Relaxed crystal structures

CsVS2 (P-1), relaxed in r2SCAN+rVV10:
{"group": "P-1", "cell": {"a": 5.752, "b": 7.095, "c": 7.177, "alpha": 118.02, "beta": 102.95, "gamma": 99.79}, "sites": [["Cs", "2i", 0.243, 0.1592, 0.358], ["V", "2i", 0.2439, 0.5027, 0.9975], ["S", "2i", 0.1074, 0.6014, 0.2924], ["S", "2i", 0.4186, 0.2272, 0.9321]]}

CsCoS2 (Immm), relaxed in r2SCAN+rVV10:
{"group": "Immm", "cell": {"a": 6.99, "b": 11.774, "c": 5.351}, "sites": [["Cs", "4g", 0, 0.3293, 0], ["Co", "4i", 0, 0, 0.2499], ["S", "4e", 0.246, 0, 0], ["S", "4h", 0, 0.1486, 0.5]]}

NaCoS2 (Pna21), relaxed in r2SCAN+rVV10:
{"group": "Pna2_1", "cell": {"a": 5.689, "b": 9.335, "c": 5.996}, "sites": [["Na", "4a", -0.0035, 0.6248, 0], ["Co", "4a", 0.0604, 0.1258, 0.0665], ["S", "4a", 0.0125, 0.0845, 0.4212], ["S", "4a", 0.078, 0.6687, 0.4717]]}

BaCoS2 (P4/nmm), relaxed in r2SCAN+rVV10:
{"group": "P4/nmm", "origin": 2, "cell": {"a": 4.462, "c": 8.876}, "sites": [["Ba", "2c", 0.25, 0.25, 0.1979], ["Co", "2c", 0.25, 0.25, 0.5904], ["S", "2c", 0.25, 0.25, 0.847], ["S", "2b", 0.75, 0.25, 0.5]]}

BaMnS2 (Cmcm), relaxed in r2SCAN+rVV10:
{"group": "Cmcm", "cell": {"a": 4.102, "b": 13.968, "c": 6.96}, "sites": [["Ba", "4c", 0, 0.3761, 0.25], ["Mn", "4c", 0, 0.1126, 0.25], ["S", "4a", 0, 0, 0], ["S", "4c", 0, 0.701, 0.25]]}

ZnMnS2 (Pna21), relaxed in r2SCAN+rVV10:
{"group": "Pna2_1", "cell": {"a": 6.642, "b": 7.726, "c": 6.316}, "sites": [["Zn", "4a", 0.0804, 0.6251, 0], ["Mn", "4a", 0.0838, 0.1244, 0.0003], ["S", "4a", 0.0882, 0.1296, 0.3788], ["S", "4a", 0.0788, 0.6208, 0.3692]]}

CoMnS2 (Pna21), relaxed in r2SCAN+rVV10:
{"group": "Pna2_1", "cell": {"a": 6.561, "b": 7.535, "c": 6.249}, "sites": [["Co", "4a", 0.0792, 0.6269, 0], ["Mn", "4a", 0.089, 0.1227, 0.0018], ["S", "4a", 0.0929, 0.1315, 0.3826], ["S", "4a", 0.073, 0.6195, 0.3654]]}

CoMnS2 (Pmc21), relaxed in r2SCAN+rVV10:
{"group": "Pmc2_1", "cell": {"a": 3.799, "b": 6.538, "c": 12.456}, "sites": [["Mn", "2a", 0, 0.0006, 0], ["Mn", "2a", 0, 0.3397, 0.2491], ["Co", "2b", 0.5, 0.5011, -0.0021], ["Co", "2b", 0.5, 0.8314, 0.2482], ["S", "2a", 0, 0.9953, 0.1911], ["S", "2a", 0, 0.3428, 0.4387], ["S", "2b", 0.5, 0.5096, 0.1799], ["S", "2b", 0.5, 0.8239, 0.4326]]}

BaCrS2 (P4/nmm), relaxed in r2SCAN+rVV10:
{"group": "P4/nmm", "origin": 2, "cell": {"a": 4.594, "c": 9.081}, "sites": [["Ba", "2c", 0.25, 0.25, 0.3101], ["Cr", "2c", 0.25, 0.25, 0.915], ["S", "2a", 0.75, 0.25, 0], ["S", "2c", 0.25, 0.25, 0.65]]}

NiMnS2 (Pna21), relaxed in r2SCAN+rVV10:
{"group": "Pna2_1", "cell": {"a": 6.345, "b": 7.389, "c": 6.354}, "sites": [["Ni", "4a", 0.0719, 0.6101, 0], ["Mn", "4a", 0.0784, 0.1181, 0.0065], ["S", "4a", 0.0967, 0.1413, 0.3789], ["S", "4a", 0.0844, 0.6285, 0.3499]]}

CoMnS2 (Pmc21), relaxed in r2SCAN+rVV10:
{"group": "Pmc2_1", "cell": {"a": 3.796, "b": 6.512, "c": 6.265}, "sites": [["Mn", "2a", 0, 0.1711, 0], ["Co", "2b", 0.5, 0.6631, 0.9925], ["S", "2a", 0, 0.174, 0.3789], ["S", "2b", 0.5, 0.6588, 0.3573]]}

CoMnS2 (I-42d), relaxed in r2SCAN+rVV10:
{"group": "I-42d", "cell": {"a": 5.346, "c": 10.723}, "sites": [["Mn", "4a", 0, 0, 0], ["Co", "4b", 0, 0, 0.5], ["S", "8d", 0.2662, 0.25, 0.125]]}

CoMnS2 (P-3m1), relaxed in r2SCAN+rVV10:
{"group": "P-3m1", "cell": {"a": 3.49, "c": 5.565}, "sites": [["Mn", "1a", 0, 0, 0], ["Co", "1b", 0, 0, 0.5], ["S", "2d", "1/3", "2/3", 0.2714]]}
